Relaxed structures: Ni3Sc on amorphous SiO2

The learned potential PET-MAD made the oxide and the electrode by melting and quenching. DFT then relaxed the atoms toward forces of 0.1 eV/Å.

A periodic stack of oxide and electrode (Ni63O68Sc21Si34), relaxed in r2SCAN:
186
Lattice="10.5 0 0 0 10.5 0 0 0 25.784" pbc="T T T"
Si 5.706 0.885 0.086
Si 2.433 7.118 0.261
O 6.638 7.481 0.333
O 4.302 1.6 0.354
O 9.013 8.72 0.443
O 1.979 5.573 0.491
O 8.61 3.063 0.565
Si 5.226 8.283 0.566
Si 3.098 2.373 1.062
O 6.796 1.2 1.244
Si 7.993 7.724 1.199
O 2.032 8.093 1.483
O 8.815 6.352 1.621
Si 8.127 2.002 1.717
O 2.196 1.329 1.892
O 9.32 0.944 2.045
O 3.703 3.467 2.1
O 4.939 8.408 2.158
O 7.481 8.221 2.66
O 0.265 9.279 2.908
Si 1.781 8.653 2.989
O 7.711 2.775 3.103
Si 8.958 6.069 3.197
Si 9.974 0.15 3.321
Si 6.015 8.53 3.358
Si 2.17 0.982 3.473
O 2.667 9.921 3.547
Si 3.813 3.462 3.717
O 9.941 4.855 3.808
O 2.167 7.384 3.945
O 6.204 10.028 3.89
O 0.637 1.083 3.996
O 7.538 5.785 3.957
O 5.355 3.359 4.167
O 3.163 4.849 4.244
O 9.759 7.169 4.163
O 3.043 2.114 4.253
O 8.818 10.398 4.388
Si 6.838 2.805 4.476
O 5.523 7.584 4.553
Si 2.626 6.199 4.962
Si 7.323 10.423 5.015
Si 10.263 5.894 5.073
O 6.888 1.45 5.311
Si 7.545 5.394 5.533
O 7.451 3.788 5.646
O 1.209 5.796 5.721
O 3.665 6.678 6.097
O 9.051 5.75 6.223
Si 5.234 7.296 6.176
O 7.275 9.494 6.284
O 6.292 5.939 6.356
Sc 6.411 9.114 7.995
Sc 1.396 2.803 8.066
Sc 6.324 3.882 8.212
Ni 3.893 3.173 8.352
Sc 9.349 6.185 8.553
Ni 10.285 8.863 8.828
Ni 5.362 1.207 8.878
Sc 3.672 7.277 8.924
Ni 2.977 1.113 9.004
Ni 2.249 4.837 9.197
Ni 0.797 0.514 9.545
Ni 6.638 6.219 9.528
Ni 4.21 9.717 9.466
Sc 9.188 1.728 9.562
Ni 4.535 5.073 9.612
Ni 8.11 8.088 9.675
Ni 8.252 4.331 9.81
Ni 0.985 6.877 9.761
Ni 1.951 9.027 9.916
Ni 7.393 10.326 10.017
Ni 0.064 4.436 10.063
Ni 6.909 2.239 10.254
Ni 1.422 2.64 10.535
Ni 5.861 8.252 10.486
Sc 4.02 2.795 10.752
Ni 6.278 4.385 11.092
Sc 9.91 9.238 11.117
Ni 2.704 0.434 11.267
Sc 5.431 0.125 11.492
Ni 3.631 8.521 11.509
Ni 4.92 6.335 11.596
Sc 2.551 5.566 11.678
Ni 10.204 6.138 11.683
Ni 0.036 1.257 11.854
Sc 7.638 6.471 11.869
Ni 8.127 0.942 11.981
Ni 1.38 7.826 12.026
Ni 7.62 9.076 12.186
Sc 8.856 3.466 12.263
Ni 6.346 2.478 12.515
Ni 0.68 4.082 12.566
Ni 2.007 2.205 12.806
Ni 4.761 4.204 12.877
Ni 5.543 8.183 12.894
Ni 4.192 1.676 13.11
Sc 1.538 10.081 13.305
Ni 9.693 7.901 13.351
Ni 3.148 7.681 13.702
Ni 4.07 9.937 13.658
Ni 9.412 10.363 13.668
Ni 1.04 6.206 13.818
Ni 9.136 5.611 13.906
Ni 7.072 4.37 13.989
Ni 7.944 2.015 14.203
Ni 7.492 7.614 14.229
Ni 10.458 1.952 14.258
Sc 6.791 10.28 14.449
Sc 2.805 3.87 14.609
Sc 5.149 6.044 14.614
Ni 5.462 2.673 14.67
Ni 0.912 8.269 14.948
Ni 2.757 1.138 14.953
Ni 0.255 4.22 14.959
Ni 5.11 8.465 15.181
Ni 9.104 8.949 15.583
Ni 0.613 0.029 15.691
Ni 2.883 9.202 15.694
Ni 2.566 6.679 15.791
Ni 7.609 5.872 15.874
Ni 8.837 0.763 15.958
Ni 4.743 0.27 16.051
Sc 8.674 3.512 16.121
Ni 1.228 2.407 16.201
Sc 10.072 6.635 16.155
Ni 6.651 1.752 16.411
Ni 6.047 4.147 16.376
Ni 7.026 8.068 16.479
Ni 4.084 2.621 16.565
Ni 1.623 4.678 16.772
Ni 3.921 5.022 16.771
Sc 2.669 0.392 17.446
Ni 4.622 8.589 17.413
Sc 6.805 10.138 17.769
Sc 5.842 6.485 18.061
Si 4.395 9.061 19.523
O 3.102 10.261 19.473
O 7.951 0.343 19.861
O 4.779 4.433 20.017
O 10.126 9.188 20.04
O 5.668 10.149 19.965
O 6.069 6.645 20.057
O 3.212 2.24 20.175
O 5.873 2.193 20.466
Si 2.927 0.766 20.745
Si 6.567 0.787 20.715
Si 4.511 3.032 20.749
Si 8.725 9.699 20.751
Si 5.481 5.544 21.014
O 4.014 8.513 21.083
O 1.418 0.526 21.237
O 7.684 8.591 21.296
Si 0.442 9.759 21.368
O 3.99 0.437 21.932
O 6.605 4.729 21.961
O 9.562 10.361 22.012
O 4.246 5.867 22.081
O 7.171 0.828 22.23
O 1.061 8.538 22.217
O 4.143 3.276 22.319
Si 4.223 9.381 22.441
Si 7.107 8.291 22.804
O 5.732 9.17 23.007
Si 3.98 4.666 23.159
O 6.64 6.836 23.222
Si 6.66 5.256 23.52
O 3.085 9.249 23.612
Si 7.66 1.324 23.708
O 8.615 2.635 23.692
O 8.412 8.505 23.733
O 2.515 4.74 23.841
Si 1.543 8.733 23.759
O 5.246 4.777 24.209
O 6.257 1.53 24.492
O 7.919 4.913 24.484
O 0.342 9.603 24.464
O 8.496 0.333 24.684
O 1.616 7.425 24.675
Si 9.244 9.417 24.767
Si 8.954 3.711 24.881
O 0.001 4.259 24.861
Si 1.606 4.425 25.161
O 2.133 3.025 25.747
O 4.014 7.399 25.742
O 5.429 9.784 25.769

A periodic stack of oxide and electrode (Ni63O68Sc21Si34), relaxed in r2SCAN:
186
Lattice="10.5 0 0 0 10.5 0 0 0 26.2921" pbc="T T T"
O 1.799 5.582 0.211
O 3.293 3.45 0.654
O 6.01 8.493 0.777
Si 7.434 7.755 0.876
O 8.607 8.835 1.124
Si 4.917 9.585 1.229
O 0.258 7.425 1.297
Si 1.147 6.111 1.599
O 2.384 1.259 1.934
O 3.722 8.736 1.922
Si 9.993 8.702 1.944
O 0.304 10.092 1.855
O 5.672 0.21 2.094
Si 3.172 2.69 2.104
O 7.407 6.638 2.081
O 0.264 4.894 2.236
O 2.288 6.599 2.65
Si 1.016 0.779 2.688
O 0.133 2.157 2.832
O 4.593 2.43 2.81
O 4.893 6.489 2.798
Si 3.603 7.476 2.93
O 2.287 3.578 3.142
Si 0.663 3.658 3.235
Si 6.365 6.922 3.289
Si 5.429 1.151 3.385
O 9.656 8.405 3.491
O 6.491 8.559 3.63
O 1.353 0.141 4.147
O 6.801 1.676 4.059
O 4.548 0.254 4.424
O 3.627 8.13 4.399
O 8.007 4.023 4.519
O 0.131 4.03 4.711
O 6.654 6.583 4.884
Si 9.62 7.96 5.027
O 9.544 6.354 5.078
Si 6.742 8.219 5.234
Si 4.178 9.407 5.244
Si 7.266 2.716 5.252
Si 9.273 4.755 5.253
Si 1.357 10.037 5.649
O 8.249 8.563 5.748
O 0.369 8.7 5.771
O 5.533 8.914 6.049
O 2.882 9.755 6.138
O 8.441 2.057 6.231
O 6.019 3.031 6.192
O 0.743 0.548 6.723
O 8.993 4.496 6.832
Si 8.992 2.83 7.647
Sc 1.65 1.995 7.973
Sc 10.002 9.92 8.048
Sc 5.861 2.557 8.128
Sc 8.371 5.502 8.645
Ni 0.398 6.474 8.835
Ni 0.123 4.018 8.88
Ni 2.242 5.024 9.211
Ni 3.607 1.35 9.42
Ni 9.968 1.709 9.361
Ni 4.013 3.57 9.351
Ni 2.655 7.327 9.357
Ni 8.047 3.113 9.602
Ni 4.514 5.929 9.633
Ni 3.242 9.594 9.647
Ni 0.801 8.62 9.701
Ni 9.106 7.677 9.868
Ni 1.335 0.395 10.097
Ni 6.19 4.53 10.064
Ni 5.357 0.006 10.2
Ni 6.787 6.81 10.209
Ni 1.778 2.89 10.302
Ni 7.606 0.923 10.389
Ni 9.469 10.065 10.35
Ni 7.241 9.08 10.574
Ni 5.738 2.401 10.734
Ni 4.794 8.093 10.675
Ni 10.027 3.455 11.073
Sc 0.598 5.696 11.153
Ni 3.073 6.305 11.387
Ni 3.974 4.133 11.529
Ni 2.358 8.638 11.516
Sc 8.002 4.868 11.849
Sc 3.376 1.596 11.94
Ni 8.173 7.352 12.022
Ni 5.494 6.023 12.108
Sc 10.428 1.291 12.17
Ni 7.98 2.364 12.245
Ni 6.19 0.753 12.308
Sc 10.355 8.558 12.262
Ni 4.305 9.826 12.297
Ni 8.32 10.166 12.487
Ni 1.83 3.585 12.653
Ni 3.884 7.631 13.115
Ni 1.621 6.971 13.182
Sc 6.312 8.549 13.157
Ni 10.065 3.669 13.344
Sc 5.679 3.594 13.496
Ni 3.474 5.287 13.577
Ni 9.729 6.193 13.561
Ni 7.309 6.077 13.989
Sc 2.244 9.639 14.044
Ni 4.743 0.974 14.096
Ni 1.294 1.659 14.218
Ni 8.599 8.275 14.248
Ni 9.951 10.237 14.35
Ni 3.26 2.935 14.475
Ni 8.198 3.885 14.543
Sc 7.353 0.914 14.602
Sc 1.169 4.987 14.803
Ni 5.169 6.548 14.83
Ni 4.678 9.244 14.863
Ni 9.669 2.078 15.13
Ni 0.425 7.866 15.061
Ni 2.877 7.188 15.243
Ni 3.241 0.895 15.835
Ni 5.261 2.494 15.893
Ni 6.516 4.776 15.981
Ni 7.054 7.375 15.968
Sc 9.092 6.103 16.118
Ni 0.944 10.306 16.089
Sc 3.929 4.671 16.174
Ni 7.602 2.602 16.436
Ni 9.259 8.857 16.415
Ni 7.014 9.614 16.361
Sc 1.473 2.388 16.616
Ni 2.907 9.134 16.655
Ni 9.812 3.8 16.787
Ni 5.007 8.203 16.864
Sc 9.19 0.719 17.254
Ni 1.206 5.28 17.317
Sc 5.165 0.297 17.394
Ni 3.219 6.707 17.438
Sc 0.943 8.057 17.671
Sc 5.828 6.252 17.917
O 0.548 1.278 18.122
Si 10.322 4.311 19.007
O 8.687 4.322 19.486
Si 1.087 1.688 19.573
O 2.716 1.971 19.562
O 5.114 0.619 19.731
O 6.228 5.566 19.948
O 0.365 3.048 19.99
O 0.366 8.188 20.006
O 0.421 5.554 20.052
Si 4.117 1.885 20.313
O 4.936 3.264 20.37
O 0.804 0.405 20.5
Si 7.829 5.231 20.451
O 8.616 6.632 20.663
Si 10.253 6.801 20.759
Si 5.627 4.503 21.13
Si 0.583 9.457 21.081
Si 5.119 10.446 21.287
O 4.436 8.988 21.438
O 7.166 4.354 21.7
O 4.073 1.143 21.778
O 9.655 9.418 21.877
O 1.853 9.083 22.005
O 6.519 0.019 22.101
O 4.611 5.005 22.25
O 0.01 7.074 22.37
Si 3.29 8.648 22.572
O 3.297 7.093 23.008
Si 9.57 8.253 23.035
O 8.152 7.518 23.248
O 0.384 1.239 23.381
Si 4.284 5.925 23.551
Si 6.745 0.085 23.734
O 3.675 9.508 23.867
O 5.687 6.608 24.011
O 8.242 0.635 24.096
Si 9.84 0.337 24.34
O 5.48 0.939 24.31
Si 6.959 7.546 24.343
O 10.005 9.183 24.32
O 6.542 9.11 24.376
O 2.775 1.281 24.711
Si 1.242 1.787 24.715
O 3.588 4.998 24.696
Si 4.04 0.288 24.775
O 1.431 3.376 25.041
O 0.11 0.995 25.668
O 7.61 7.039 25.733
Si 2.547 4.335 25.784
O 4.221 10.308 26.28

A periodic stack of oxide and electrode (Ni63O68Sc21Si34), relaxed in r2SCAN:
186
Lattice="10.5 0 0 0 10.5 0 0 0 26.6429" pbc="T T T"
Si 1.543 9.375 0.05
O 0.666 1.907 0.054
O 1.377 5.375 0.289
Si 0.265 6.57 0.33
O 1.064 7.944 0.58
O 3.817 4.423 0.841
Si 3.961 2.794 0.979
O 6.181 8.171 1.018
O 1.711 10.37 1.315
Si 1.311 1.434 1.482
O 9.633 6.501 1.491
O 5.26 2.234 1.761
O 2.643 2.288 1.777
O 6.852 0.052 2.149
Si 6.614 8.939 2.385
O 0.251 1.625 2.692
Si 6.149 1.38 2.811
Si 9.212 7.083 2.946
O 8.051 8.254 2.867
O 5.288 8.834 3.393
O 7.194 2.458 3.455
O 0.16 7.386 3.707
O 8.545 5.868 3.794
O 5.288 0.763 4.039
O 10.298 3.875 4.016
Si 0.02 2.268 4.156
O 2.899 10.484 4.324
Si 4.457 9.901 4.356
Si 9.37 4.94 4.824
O 2.188 5.581 4.767
O 9.164 1.705 4.909
Si 7.76 2.561 4.978
Si 1.025 6.747 4.965
O 1.332 2.004 5.058
O 4.406 4.08 5.508
Si 2.455 0.974 5.586
O 8.278 4.016 5.625
O 1.835 7.951 5.682
O 10.31 5.907 5.751
O 6.497 2.22 5.936
Si 3.287 5.19 5.929
O 4.347 9.209 5.859
O 3.884 1.645 6.093
O 4.031 6.625 6.321
Si 4.989 2.869 6.523
Si 3.242 8.103 6.604
O 1.999 0.328 7.005
O 2.653 4.784 7.367
Sc 4.049 0.168 7.853
Ni 6.981 1.311 7.862
Sc 8.402 3.558 8.414
Ni 5.32 2.812 8.644
Sc 4.022 6.247 8.595
Ni 2.803 8.488 8.711
Ni 7.311 9.653 8.717
Ni 6.13 4.912 8.759
Ni 6.727 7.238 8.847
Sc 0.953 0.43 8.975
Sc 1.957 3.892 9.084
Sc 9.27 7.255 9.063
Ni 8.632 1.035 9.507
Ni 5.038 8.823 9.515
Ni 1.544 6.444 9.573
Ni 3.498 2.099 9.806
Ni 0.885 8.584 9.921
Ni 10.116 4.95 9.976
Ni 10.361 2.624 10.102
Sc 5.993 0.757 10.246
Ni 7.759 5.333 10.25
Ni 3.271 10.379 10.445
Ni 9.204 9.343 10.517
Ni 5.571 6.642 10.803
Ni 6.953 8.634 10.78
Sc 5.059 4.094 11.044
Ni 2.977 5.549 11.207
Ni 1.707 1.649 11.378
Sc 3.362 7.996 11.446
Sc 8.04 2.757 11.463
Ni 9.873 0.833 11.573
Ni 8.49 7.145 11.658
Ni 1.137 9.83 11.747
Sc 0.521 6.68 11.909
Ni 4.2 1.903 12.032
Ni 9.204 4.913 12.176
Ni 5.192 9.897 12.158
Ni 7.684 10.373 12.188
Ni 6.932 5.413 12.472
Ni 10.446 2.899 12.599
Ni 4.627 5.95 12.971
Ni 6.315 1.523 13.054
Sc 6.463 7.979 13.249
Sc 3.078 0.152 13.348
Sc 9.543 9.059 13.318
Sc 2.534 3.575 13.489
Ni 5.46 3.777 13.628
Ni 2.408 6.333 13.643
Ni 0.664 0.798 13.663
Ni 1.582 8.603 13.698
Ni 8.804 1.331 13.799
Ni 0.315 4.832 13.88
Ni 3.971 8.213 13.988
Ni 8.666 6.471 14.077
Sc 8.111 3.834 14.335
Ni 4.444 1.93 14.529
Ni 6.325 5.804 14.733
Ni 5.546 10.113 14.703
Ni 0.357 6.979 14.832
Ni 10.494 2.644 15.047
Ni 7.995 9.961 15.088
Ni 4.083 5.596 15.288
Ni 6.889 1.552 15.417
Ni 2.146 1.501 15.5
Ni 7.023 7.875 15.698
Ni 1.793 5.258 15.83
Ni 2.412 7.704 15.818
Ni 3.345 9.948 15.794
Ni 9.241 8.084 15.991
Ni 3.232 3.445 16.114
Ni 10.008 4.952 16.063
Sc 0.585 9.946 16.065
Ni 4.743 8.121 16.174
Ni 7.945 5.741 16.408
Sc 5.703 3.824 16.509
Ni 4.685 1.253 16.635
Ni 8.454 3.259 16.646
Ni 8.968 0.956 16.806
Ni 5.78 6.306 17.021
Ni 0.522 6.905 17.115
Sc 6.466 9.862 17.208
Sc 0.771 3.057 17.29
Sc 3.333 6.227 17.611
Ni 6.765 1.885 17.723
Si 9.619 0.893 18.935
O 0.011 2.437 19.304
O 6.413 2.507 19.398
O 0.163 10.185 19.533
O 0.422 7.46 19.953
O 8.505 0.994 20.167
O 1.017 4.732 20.189
O 6.033 0.017 20.332
Si 6.946 1.429 20.427
Si 0.238 3.328 20.649
Si 0.268 8.99 20.618
Si 0.989 6.227 20.883
O 2.506 6.681 21.3
O 4.25 8.698 21.326
O 9.457 3.853 21.535
O 9.404 8.981 21.474
O 1.598 9.099 21.592
Si 5.513 9.674 21.626
O 1.101 2.405 21.677
O 6.806 1.945 21.987
Si 2.87 8.139 21.978
O 6.791 8.796 22.123
O 0.052 6.119 22.205
Si 8.32 8.962 22.651
O 5.019 0.244 22.759
Si 9.847 4.788 22.833
Si 5.827 1.593 23.219
Si 1.051 2.499 23.3
O 8.419 10.314 23.53
O 4.897 2.852 23.642
O 8.647 7.747 23.632
O 3.082 7.944 23.58
O 0.497 3.988 23.658
O 8.632 5.19 23.82
O 2.485 2.134 23.901
O 0.07 1.468 24.036
O 6.554 1.229 24.621
Si 3.656 2.908 24.674
Si 8.625 6.569 24.702
Si 7.78 0.256 24.952
O 3.095 4.39 24.997
Si 3.655 8.021 25.098
O 5.245 8.26 25.109
Si 10.397 1.015 25.571
O 9.992 6.579 25.56
O 7.347 6.777 25.683
O 0.417 9.986 25.706
O 7.429 9.438 25.801
O 8.82 1.083 25.864
O 2.93 9.236 25.881
O 3.427 6.697 25.995
O 3.992 2.205 26.103
Si 6.533 8.136 26.076
Si 2.91 5.227 26.377

A periodic stack of oxide and electrode (Ni63O68Sc21Si34), relaxed in r2SCAN:
186
Lattice="10.5 0 0 0 10.5 0 0 0 26.1264" pbc="T T T"
Si 1.242 1.855 0
Si 7.255 3.572 0.081
O 5.978 4.562 0.111
O 3.276 8.243 0.392
Si 4.48 4.891 0.63
O 6.936 2.166 0.808
O 10.406 2.305 0.806
O 8.53 4.197 0.86
O 2.473 1.695 1.006
O 8.044 8.576 1.125
O 0.526 4.761 1.488
Si 9.867 3.63 1.569
O 4.023 3.678 1.561
O 4.389 6.199 1.575
Si 3.332 7.394 1.805
O 4.867 1.239 2.042
Si 3.58 2.226 2.041
O 1.833 6.908 2.171
Si 6.37 1.797 2.267
O 9.649 6.82 2.338
Si 0.545 6.017 2.518
Si 8.895 8.238 2.455
O 10.12 9.301 2.649
O 7.38 0.741 2.996
O 3.835 8.227 3.076
O 6.297 3.112 3.243
O 9.613 3.37 3.163
O 1.031 0.794 3.493
O 3.021 2.387 3.547
O 7.909 8.424 3.713
O 0.565 5.386 4.025
Si 0.122 10.069 3.953
O 4.635 10.237 4.412
Si 7.875 0.727 4.546
Si 1.888 1.753 4.49
Si 10.323 4.01 4.508
Si 4.369 8.65 4.53
O 9.333 0.108 4.805
Si 6.432 3.045 4.871
O 0.942 2.947 5.045
O 7.925 6.264 5.028
O 5.696 7.843 5.014
O 7.849 2.233 5.135
Si 7.34 7.756 5.095
O 0.838 9.216 5.139
O 5.241 2.078 5.418
O 6.861 10.456 5.512
Si 5.329 0.479 5.676
O 2.438 0.8 5.702
O 9.303 4.249 5.749
O 6.519 4.389 5.67
O 3.263 8.571 5.742
Si 7.889 5.179 6.278
Si 2.048 9.647 6.295
O 7.971 8.342 6.463
Sc 9.713 9.449 6.938
O 4.755 0.071 7.114
Sc 9.058 2.892 7.631
Sc 3.191 1.42 7.901
Sc 4.15 8.613 8.21
Ni 0.148 1.04 8.335
Sc 2.5 4.978 8.32
Ni 1.653 9.67 8.393
Ni 7.824 5.134 8.456
Sc 7.668 7.68 8.49
Ni 5.972 1.03 8.556
Ni 4.854 3.293 8.639
Ni 10.119 5.975 8.771
Ni 1.61 7.241 8.791
Ni 8.492 10.464 8.832
Ni 0.775 3.226 9.069
Ni 10.07 8.409 9.136
Ni 7.088 3.025 9.46
Ni 5.625 6.314 9.558
Ni 6.218 9.425 9.726
Ni 1.928 1.248 9.929
Ni 9.221 1.884 10.026
Ni 9.358 4.221 10.129
Ni 3.574 10.071 10.081
Ni 2.908 3.487 10.199
Ni 3.393 6.05 10.41
Ni 10.487 10.353 10.412
Ni 7.255 0.891 10.672
Sc 4.831 1.629 10.744
Ni 5.151 4.157 10.745
Ni 1.101 5.225 10.683
Ni 7.333 5.287 10.8
Ni 4.653 8.07 10.904
Sc 1.977 8.311 10.899
Ni 8.443 9.24 10.856
Sc 9.425 6.848 11.179
Ni 6.913 7.52 11.366
Sc 0.545 2.65 11.63
Ni 1.666 0.158 11.996
Sc 7.569 3.11 11.964
Ni 6.383 9.709 12.042
Ni 5.341 5.945 12.107
Ni 3.221 4.562 12.379
Ni 10.458 8.926 12.443
Ni 4.013 9.917 12.415
Ni 9.768 4.754 12.55
Ni 3.502 7.248 12.806
Sc 8.676 0.444 13.003
Ni 5.768 1.12 13.173
Ni 8.163 8.429 13.196
Sc 3.146 1.851 13.304
Ni 5.317 3.604 13.328
Sc 1.336 6.297 13.301
Sc 7.483 5.703 13.711
Ni 1.29 3.781 13.771
Sc 5.538 8.245 13.87
Ni 0.645 1.151 14.046
Ni 9.519 2.91 13.962
Sc 2.138 9.329 14.156
Ni 4.428 5.594 14.317
Ni 7.27 2.412 14.437
Ni 9.696 7.162 14.39
Ni 9.986 9.465 14.712
Ni 4.406 10.424 14.771
Ni 3.281 3.636 15.072
Ni 10.173 5.025 15.071
Ni 6.74 0.167 15.294
Ni 5.074 2.182 15.356
Ni 9.131 1.077 15.561
Ni 6.286 4.293 15.624
Ni 1.983 5.534 15.577
Ni 3.525 7.374 15.613
Ni 2.792 1.285 15.866
Ni 5.954 6.687 15.913
Ni 1.088 7.791 15.87
Ni 8.572 3.581 16.005
Ni 8.168 5.883 16.026
Sc 8.058 8.607 15.994
Sc 0.793 2.847 16.067
Ni 0.815 10.479 16.248
Ni 5.389 8.872 16.35
Ni 2.985 9.484 16.54
Sc 4.292 4.943 16.893
Ni 4.8 0.549 16.973
Sc 7.077 1.939 17.063
O 4.666 3.935 18.979
O 7.282 2.857 19.779
O 2.365 1.98 19.879
Si 3.489 3.211 20.001
O 10.123 2.983 20.094
Si 5.894 3.713 20.176
O 2.232 4.249 20.367
Si 1.196 2.95 20.599
Si 8.665 2.416 20.653
O 8.854 0.803 20.781
O 6.268 5.132 20.855
O 10.225 8.937 20.931
O 8.252 6.838 20.989
O 4.744 2.904 21.053
Si 9.296 7.826 21.73
Si 9.465 10.171 21.764
Si 7.061 6.136 21.862
O 8.282 2.927 22.123
O 1.098 2.604 22.18
O 8.426 9.071 22.426
O 6.191 7.303 22.591
O 10.117 6.909 22.787
O 10.284 0.302 23.024
O 7.712 5.281 23.067
O 2.072 4.725 23.274
Si 8.427 3.88 23.416
Si 1.017 3.52 23.508
O 9.999 4.048 23.7
O 2.908 7.113 24.049
Si 5.909 8.067 23.999
O 4.575 9.063 24.057
O 0.698 8.66 24.323
Si 10.467 7.214 24.352
Si 2.345 5.691 24.531
Si 0.07 10.132 24.495
O 7.67 3.244 24.678
O 7.06 8.87 24.742
O 1.496 2.873 24.897
Si 3.869 7.949 25.038
O 0.864 6.094 25.088
O 5.258 7.04 25.114
O 9.114 7.35 25.218
O 1.107 0.446 25.382
O 9.221 10.022 25.374
O 3.35 5.031 25.595
Si 8.34 8.704 25.674

A periodic stack of oxide and electrode (Ni63O68Sc21Si34), relaxed in r2SCAN:
186
Lattice="10.5 0 0 0 10.5 0 0 0 26.3044" pbc="T T T"
Si 1.622 6.67 0.101
O 2.293 2.356 0.349
Si 1.391 3.726 0.369
O 5.625 8.514 0.644
O 7.962 0.008 0.747
O 1.929 5.196 0.715
O 1.762 10.275 0.867
O 1.134 7.693 1.253
O 0.156 3.525 1.41
Si 6.48 5.605 1.423
O 4.996 6.222 1.634
O 7.743 6.688 1.631
Si 4.846 7.836 1.872
Si 1.881 8.993 1.873
O 3.403 8.495 2.061
Si 8.337 0.17 2.321
O 9.935 0.402 2.343
O 7.006 4.746 2.745
O 7.572 1.42 3.036
Si 0.021 3.961 2.957
Si 8.17 5.902 3.024
O 9.652 5.313 3.131
O 5.64 8.132 3.224
O 7.951 9.361 3.212
O 1.245 9.4 3.307
Si 0.496 0.328 3.574
O 1.743 1.402 3.619
O 1.529 4.146 3.586
O 10.008 2.712 3.798
Si 7.024 8.305 4.008
O 7.86 6.923 4.24
Si 7.207 1.941 4.532
O 5.761 2.669 4.486
Si 1.76 2.795 4.47
O 10.141 0.512 4.953
O 4.539 0.377 5.085
O 3.272 2.95 5.064
Si 4.566 1.998 5.343
O 8.3 2.796 5.358
O 7.042 0.67 5.548
Si 9.82 2.076 5.476
O 6.454 8.739 5.47
O 0.837 2.725 5.832
Si 5.813 10.17 5.875
O 4.691 2.242 6.936
O 9.535 1.646 7.151
Sc 3.482 3.919 7.301
O 5.45 10.063 7.432
Ni 1.3 7.321 8.134
Si 8.276 1.403 8.312
Sc 8.646 4.716 8.493
Ni 1.435 4.936 8.489
Ni 5.788 5.792 8.456
Sc 0.538 1.178 8.626
Ni 3.441 6.208 8.568
Ni 9.374 8.137 8.624
Sc 4.667 1.137 8.716
Sc 6.658 8.916 8.656
Ni 6.84 2.881 8.956
Ni 2.353 2.772 9.242
Ni 3.058 8.654 9.155
Ni 0.785 9.189 9.518
Ni 4.613 3.982 9.553
Ni 10.268 6.228 9.641
Ni 8.999 10.271 9.637
Ni 7.72 6.801 9.686
Ni 0.062 3.836 10.011
Ni 6.851 0.624 10.149
Ni 2.52 0.374 10.206
Ni 6.723 4.78 10.324
Ni 1.906 7.039 10.317
Ni 4.707 9.601 10.473
Sc 4.856 6.875 10.576
Sc 2.336 4.657 10.875
Sc 8.673 2.471 11.001
Ni 5.899 2.594 11.086
Ni 1.185 2.18 11.249
Ni 3.643 2.229 11.193
Sc 9.469 8.134 11.234
Ni 6.835 8.857 11.221
Ni 8.931 5.205 11.318
Ni 0.204 0.091 11.372
Ni 4.532 4.531 11.947
Sc 2.317 8.898 11.981
Ni 8.376 0.035 12.13
Ni 0.562 6.255 12.148
Ni 7.13 6.594 12.092
Sc 5.422 0.363 12.517
Ni 0.243 3.917 12.504
Ni 6.874 4.175 12.507
Ni 3.002 6.552 12.571
Ni 2.298 0.766 12.708
Ni 4.901 8.16 12.79
Ni 2.72 3.093 13.213
Ni 7.518 1.996 13.306
Ni 5.144 2.774 13.329
Ni 10.207 9.469 13.468
Ni 9.257 7.09 13.559
Sc 10.39 1.568 13.669
Sc 8.662 4.721 13.893
Sc 7.197 8.506 13.859
Sc 5.339 5.764 14.02
Ni 1.012 7.559 14.158
Sc 1.947 5.121 14.377
Ni 3.805 1.257 14.462
Ni 8.297 0.052 14.563
Ni 3.383 7.626 14.71
Ni 4.822 9.585 14.833
Ni 6.676 3.526 15.005
Sc 1.984 9.882 15.019
Ni 6.173 1.15 15.109
Ni 10.412 3.663 15.136
Ni 4.114 3.599 15.326
Ni 1.928 2.303 15.432
Ni 10.156 6.12 15.55
Ni 9.533 8.445 15.494
Ni 8.531 2.129 15.648
Ni 7.736 6.642 15.624
Ni 5.507 7.506 15.913
Ni 10.17 0.201 15.981
Ni 3.61 5.87 16.296
Ni 5.843 5.133 16.452
Sc 6.725 9.86 16.62
Ni 4.23 0.674 16.656
Ni 3.608 8.86 16.762
Ni 0.117 2.245 16.938
Ni 5.632 2.637 16.881
Ni 1.038 4.602 16.875
Sc 1.487 7.195 17.037
Ni 1.879 0.531 17.142
Sc 8.573 4.492 17.055
Sc 3.02 3.052 17.568
O 8.247 5.23 18.807
Si 1.116 4.856 18.986
O 1.786 6.514 19.217
O 2.159 3.532 19.534
O 10.451 4.762 20.158
Si 8.895 5.339 20.25
O 2.981 1.105 20.501
Si 2.355 7.172 20.639
O 2.947 8.728 20.552
O 10.108 9.293 20.742
Si 2.074 2.462 20.798
O 9.056 6.876 20.781
O 0.565 1.755 20.86
O 3.417 6.025 21.115
O 7.927 4.532 21.291
Si 2.84 10.185 21.34
Si 0.02 0.261 21.406
O 1.074 7.224 21.608
Si 10.074 7.851 21.563
O 2.722 3.464 21.963
O 5.266 4.255 21.963
O 9.095 0.566 22.088
O 1.399 10.266 22.127
Si 3.727 4.785 22.152
Si 6.842 3.982 22.352
O 7.158 2.38 22.577
O 3.883 10.359 22.563
Si 8.458 1.595 23.146
O 9.646 7.914 23.13
O 9.673 2.638 23.449
O 3.5 5.551 23.591
O 2.921 8.307 23.691
O 7.083 4.715 23.758
Si 3.351 9.871 24.023
Si 3.665 6.989 24.332
O 8.211 0.812 24.543
O 5.237 7.356 24.511
O 2.263 0.367 24.707
Si 9.678 7.526 24.709
O 7.107 9.089 24.914
Si 10.027 2.87 25.003
O 4.598 9.872 25.035
O 8.565 6.391 25.068
O 0.8 3.849 25.16
Si 7.807 4.958 25.164
O 0.574 6.83 25.182
Si 5.644 8.686 25.36
O 9.53 8.976 25.474
Si 8.269 10.017 25.536
O 8.745 3.69 25.589
O 0.064 1.457 25.707
O 3.093 7.017 25.841
Si 1.605 0.96 26.078
O 6.618 4.962 26.273
